Relaxed structures: Fm-3m TiC(100) on Fm-3m PaN(100)

5 cells of TiC(100) on 4 of PaN(100), with [031] along [011]; the film is strained by +2.0% and +2.0% in the plane and −0.8% along its normal. The learned potential PET-MAD placed the film on the substrate, for up to three pairs of terminations. DFT then relaxed up to 6 Å on each side of the interface, with the rest of the substrate held and the rest of the film rigid, and the same atoms of each slab alone.

The interface (30 C, 20 N, 20 Pa and 30 Ti atoms), relaxed in r2SCAN+rVV10:
100
Lattice="6.9796 0 0 0 6.9796 0 0 0 38.4" pbc="T T F"
N 1.714 1.745 7.591
N 5.204 1.745 7.591
N 1.714 5.235 7.591
N 5.204 5.235 7.591
Pa 3.482 3.482 7.667
Pa 6.972 3.482 7.667
Pa 3.482 6.972 7.667
Pa 6.972 6.972 7.667
Pa 1.743 1.738 10.05
Pa 5.233 1.738 10.05
N 3.479 3.489 9.958
N 6.969 3.489 9.958
Pa 1.743 5.227 10.05
Pa 5.233 5.227 10.05
N 3.479 6.979 9.958
N 6.969 6.979 9.958
Pa 0 0 12.501
Pa 3.49 0 12.501
N 1.745 1.745 12.501
N 5.235 1.745 12.501
Pa 0 3.49 12.501
Pa 3.49 3.49 12.501
N 1.745 5.235 12.501
N 5.235 5.235 12.501
Pa 5.235 1.746 14.935
Pa 1.745 5.236 14.935
Pa 5.235 5.236 14.933
N 3.504 0 15.036
Pa 1.745 1.745 15.001
N 3.491 3.501 15.036
N 6.971 3.489 15.033
N 0.002 6.969 15.032
N 5.23 5.236 17.129
N 5.235 1.747 17.261
N 1.75 5.236 17.261
Pa 3.636 0.173 17.572
N 1.748 1.744 17.647
Pa 6.84 3.314 17.572
Pa 3.317 3.632 17.572
Pa 0.177 6.837 17.572
C 3.836 1.01 19.999
C 6.636 2.479 19.997
C 2.48 3.833 19.998
C 5.235 5.234 20.023
C 1.011 6.634 19.997
Ti 1.747 1.744 20.07
Ti 5.883 0.36 20.269
Ti 4.588 3.127 20.269
Ti 0.362 4.586 20.268
Ti 3.129 5.881 20.269
C 1.746 1.744 22.218
C 5.924 0.355 22.263
Ti 3.814 1.038 22.302
Ti 6.658 2.448 22.302
C 4.548 3.132 22.263
Ti 2.451 3.811 22.302
C 0.357 4.545 22.263
Ti 5.236 5.233 22.337
C 3.134 5.921 22.263
Ti 1.041 6.655 22.302
Ti 5.93 0.354 24.435
C 3.837 1.047 24.397
Ti 1.746 1.743 24.42
C 6.634 2.44 24.397
Ti 4.542 3.133 24.435
C 2.442 3.835 24.397
Ti 0.356 4.539 24.435
C 5.236 5.233 24.399
Ti 3.135 5.927 24.435
C 1.049 6.632 24.397
C 5.935 0.346 26.56
Ti 3.839 1.046 26.553
C 1.747 1.742 26.56
Ti 6.63 2.442 26.553
C 4.539 3.138 26.56
Ti 2.443 3.838 26.553
C 0.351 4.534 26.56
Ti 5.234 5.234 26.553
C 3.143 5.93 26.56
Ti 1.047 6.63 26.553
Ti 5.933 0.348 28.683
C 3.839 1.044 28.695
Ti 1.745 1.744 28.683
C 6.631 2.44 28.695
Ti 4.537 3.14 28.683
C 2.443 3.836 28.695
Ti 0.349 4.536 28.683
C 5.235 5.232 28.695
Ti 3.141 5.932 28.683
C 1.047 6.628 28.695
C 5.933 0.347 30.844
Ti 3.839 1.044 30.75
C 1.745 1.743 30.844
Ti 6.631 2.44 30.75
C 4.537 3.139 30.844
Ti 2.443 3.836 30.75
C 0.349 4.535 30.844
Ti 5.235 5.232 30.75
C 3.141 5.931 30.844
Ti 1.047 6.628 30.75

The strained slab of Fm-3m TiC(100) alone (30 C and 30 Ti atoms), relaxed in r2SCAN+rVV10:
60
Lattice="6.9796 0 0 0 6.9796 0 0 0 24" pbc="T T F"
C 3.84 1.038 6.643
C 6.632 2.433 6.643
C 2.444 3.829 6.643
C 5.236 5.225 6.643
C 1.048 6.621 6.643
Ti 5.934 0.34 6.727
Ti 1.746 1.736 6.727
Ti 4.538 3.131 6.727
Ti 0.35 4.527 6.727
Ti 3.142 5.923 6.727
C 5.934 0.34 8.78
Ti 3.84 1.038 8.797
C 1.746 1.736 8.78
Ti 6.632 2.434 8.797
C 4.538 3.131 8.78
Ti 2.444 3.83 8.797
C 0.35 4.527 8.78
Ti 5.236 5.226 8.797
C 3.142 5.923 8.78
Ti 1.048 6.621 8.797
Ti 5.934 0.34 10.931
C 3.84 1.037 10.92
Ti 1.746 1.736 10.931
C 6.632 2.433 10.92
Ti 4.538 3.132 10.931
C 2.445 3.829 10.92
Ti 0.351 4.528 10.931
C 5.236 5.225 10.92
Ti 3.142 5.924 10.931
C 1.049 6.621 10.92
C 5.936 0.338 13.076
Ti 3.84 1.039 13.07
C 1.748 1.734 13.076
Ti 6.632 2.434 13.07
C 4.54 3.13 13.076
Ti 2.444 3.83 13.07
C 0.352 4.526 13.076
Ti 5.236 5.226 13.07
C 3.144 5.922 13.076
Ti 1.048 6.622 13.07
Ti 5.934 0.34 15.199
C 3.84 1.036 15.211
Ti 1.746 1.736 15.199
C 6.632 2.432 15.211
Ti 4.538 3.132 15.199
C 2.444 3.828 15.211
Ti 0.35 4.528 15.199
C 5.236 5.224 15.211
Ti 3.142 5.924 15.199
C 1.048 6.62 15.211
Ti 3.84 1.037 17.267
Ti 6.632 2.433 17.267
Ti 2.444 3.828 17.267
Ti 5.236 5.224 17.267
Ti 1.048 6.62 17.267
C 5.934 0.339 17.36
C 1.746 1.735 17.36
C 4.538 3.131 17.36
C 0.351 4.527 17.36
C 3.143 5.923 17.36
